Relaxed surfaces of Li2FeS2O8 (P21/c)

Miller indices refer to the conventional cell with roughly a = 5.1 Å, b = 8.3 Å, c = 9.0 Å, beta = 121.9°. A slab's termination, or an adsorbate's site, needn't be the most stable one. Unless it was free, the lattice is the bulk crystal's, which may come from another functional.

A (011) slab with O added as an adsorbate (4 Fe, 8 Li, 33 O and 8 S atoms), relaxed in r2SCAN+U with the first 15 atoms held:
53
Lattice="5.0029 0 0 0.3108 11.0885 0 0 0 26.6159" pbc="T T F"
O 2.141 1.171 6.035
Li 0.439 1.903 6.797
O 2.778 10.047 7.009
S 2.569 0.4 7.197
O 4.005 0.735 7.536
O 0.124 3.519 7.815
Li 2.334 8.549 7.949
O 1.73 0.855 8.358
O 1.128 6.823 8.711
O 0.481 9.096 8.678
O 3.767 7.371 8.777
S 5.131 7.782 9.247
Fe 4.994 0.175 9.252
S 0.274 3.569 9.258
Fe 2.701 5.687 9.477
O 1.706 3.882 9.609
O 4.87 2.299 9.919
O 4.431 4.626 9.879
O 3.685 10.516 10.492
Li 3.094 2.918 10.735
O 5.136 7.814 10.709
O 1.342 10.641 11.077
O 2.51 6.16 11.488
S 2.717 11.007 11.504
O 2.497 1.367 11.678
Li 4.902 9.48 11.789
Li 0.721 6.834 12.249
O 2.81 3.943 12.429
S 2.912 5.378 12.697
O 3.071 10.295 12.771
O 4.307 5.717 13.07
O 0.483 8.468 13.275
Li 2.266 2.382 13.365
O 1.984 5.821 13.754
O 0.495 3.016 14.171
O 1.03 0.72 14.257
O 3.727 1.369 14.33
S 0.518 8.573 14.734
S 0.086 1.752 14.831
Fe 2.924 10.781 14.84
Fe 0.315 5.133 14.876
O 1.903 8.938 15.16
O 4.575 9.608 15.222
O 5.12 7.31 15.383
O 3.578 4.442 15.752
Li 3.309 7.892 16.179
O 0.125 1.805 16.269
O 2.512 0.055 16.406
O 1.304 4.568 16.583
S 2.741 4.92 16.908
O 2.831 6.367 17.054
Li 4.854 3.392 17.346
O 3.178 4.181 18.084

A (011) slab with O added as an adsorbate (4 Fe, 8 Li, 33 O and 8 S atoms), relaxed in r2SCAN+U with the first 15 atoms held:
53
Lattice="5.0029 0 0 0.3108 11.0885 0 0 0 26.6159" pbc="T T F"
O 2.141 1.171 6.035
Li 0.439 1.903 6.797
O 2.778 10.047 7.009
S 2.569 0.4 7.197
O 4.005 0.735 7.536
O 0.124 3.519 7.815
Li 2.334 8.549 7.949
O 1.73 0.855 8.358
O 1.128 6.823 8.711
O 0.481 9.096 8.678
O 3.767 7.371 8.777
S 5.131 7.782 9.247
Fe 4.994 0.175 9.252
S 0.274 3.569 9.258
Fe 2.701 5.687 9.477
O 1.709 3.885 9.611
O 4.871 2.305 9.921
O 4.439 4.636 9.877
O 3.685 10.509 10.454
Li 3.067 2.863 10.694
O 5.133 7.803 10.707
O 1.348 10.644 11.07
O 2.523 6.069 11.548
S 2.735 10.987 11.498
O 2.521 1.357 11.668
Li 4.902 9.487 11.835
Li 0.709 6.782 12.17
O 2.889 3.853 12.469
S 2.941 5.283 12.738
O 3.096 10.307 12.755
O 4.318 5.68 13.138
O 0.57 8.345 13.208
Li 2.519 2.2 13.422
O 1.998 5.674 13.813
O 0.491 3.305 14.387
O 1.305 1.082 14.559
O 3.93 1.458 14.598
S 0.694 8.501 14.662
Fe 0.379 5.277 14.947
O 2.098 8.77 15.025
S 0.236 1.98 15.072
O 4.838 9.577 15.149
Fe 3.085 10.758 15.187
O 0.283 7.217 15.332
O 3.736 4.867 15.892
O 0.26 2.127 16.511
O 1.439 4.881 16.641
Li 2.835 8.662 16.912
O 2.913 10.544 16.881
S 2.846 5.302 17.043
O 2.891 6.731 17.236
Li 4.977 3.632 17.6
O 3.269 4.513 18.189

A (011) slab with O added as an adsorbate (4 Fe, 8 Li, 33 O and 8 S atoms), relaxed in r2SCAN+U with the first 15 atoms held:
53
Lattice="5.0029 0 0 0.3108 11.0885 0 0 0 26.6159" pbc="T T F"
O 2.141 1.171 6.035
Li 0.439 1.903 6.797
O 2.778 10.047 7.009
S 2.569 0.4 7.197
O 4.005 0.735 7.536
O 0.124 3.519 7.815
Li 2.334 8.549 7.949
O 1.73 0.855 8.358
O 1.128 6.823 8.711
O 0.481 9.096 8.678
O 3.767 7.371 8.777
S 5.131 7.782 9.247
Fe 4.994 0.175 9.252
S 0.274 3.569 9.258
Fe 2.701 5.687 9.477
O 1.707 3.885 9.608
O 4.872 2.302 9.92
O 4.434 4.631 9.878
O 3.684 10.49 10.455
Li 3.075 2.856 10.675
O 5.133 7.809 10.711
O 1.341 10.605 11.058
O 2.496 6.141 11.499
S 2.721 10.973 11.482
O 2.485 1.344 11.619
Li 4.897 9.499 11.847
Li 0.696 6.847 12.234
O 2.826 3.9 12.39
S 2.889 5.324 12.677
O 3.08 10.298 12.75
O 4.263 5.702 13.097
Li 2.263 2.285 13.298
O 0.522 8.425 13.338
O 1.911 5.718 13.729
O 0.528 3.171 14.157
O 1.065 0.875 14.288
O 3.756 1.499 14.293
S 0.088 1.871 14.821
S 0.529 8.468 14.803
Fe 0.327 5.078 14.861
Fe 2.934 10.831 15.076
O 1.88 8.837 15.293
O 4.53 9.414 15.327
O 5.143 7.132 15.364
O 3.629 4.6 15.601
O 0.095 1.991 16.255
Li 3.334 7.846 16.328
O 1.381 4.766 16.418
O 2.679 0.308 16.696
S 2.819 4.863 16.86
Li 3.435 1.872 17.339
O 3.084 6.214 17.321
O 3.079 3.809 17.81

A (011) slab (4 Fe, 8 Li, 32 O and 8 S atoms), relaxed in r2SCAN+U with the first 15 atoms held:
52
Lattice="5.0029 0 0 0.3108 11.0885 0 0 0 26.6159" pbc="T T F"
O 2.141 1.171 6.035
Li 0.439 1.903 6.797
O 2.778 10.047 7.009
S 2.569 0.4 7.197
O 4.005 0.735 7.536
O 0.124 3.519 7.815
Li 2.334 8.549 7.949
O 1.73 0.855 8.358
O 1.128 6.823 8.711
O 0.481 9.096 8.678
O 3.767 7.371 8.777
S 5.131 7.782 9.247
Fe 4.994 0.175 9.252
S 0.274 3.569 9.258
Fe 2.701 5.687 9.477
O 1.708 3.877 9.609
O 4.868 2.301 9.922
O 4.435 4.63 9.878
O 3.632 10.499 10.33
Li 3.072 2.867 10.728
O 5.139 7.806 10.715
O 1.316 10.613 11.039
S 2.718 10.939 11.404
O 2.489 6.099 11.514
O 2.527 1.284 11.676
Li 4.914 9.439 11.835
Li 0.696 6.801 12.279
O 2.771 3.868 12.44
O 3.121 10.141 12.602
S 2.892 5.302 12.712
O 4.296 5.626 13.076
Li 2.226 2.284 13.386
O 0.467 8.433 13.401
O 1.98 5.742 13.787
O 0.862 0.521 14.232
O 0.43 2.85 14.191
O 3.59 1.273 14.506
Fe 2.905 10.551 14.637
S 5.024 1.581 14.854
Fe 0.307 4.976 14.864
S 0.475 8.457 14.869
O 1.841 8.865 15.338
O 5.122 7.143 15.437
O 4.481 9.419 15.405
O 3.57 4.297 15.759
Li 3.265 7.674 16.159
O 0.174 1.63 16.297
O 1.294 4.412 16.58
S 2.73 4.744 16.922
O 2.831 6.185 17.12
Li 4.857 3.24 17.316
O 3.157 3.965 18.079
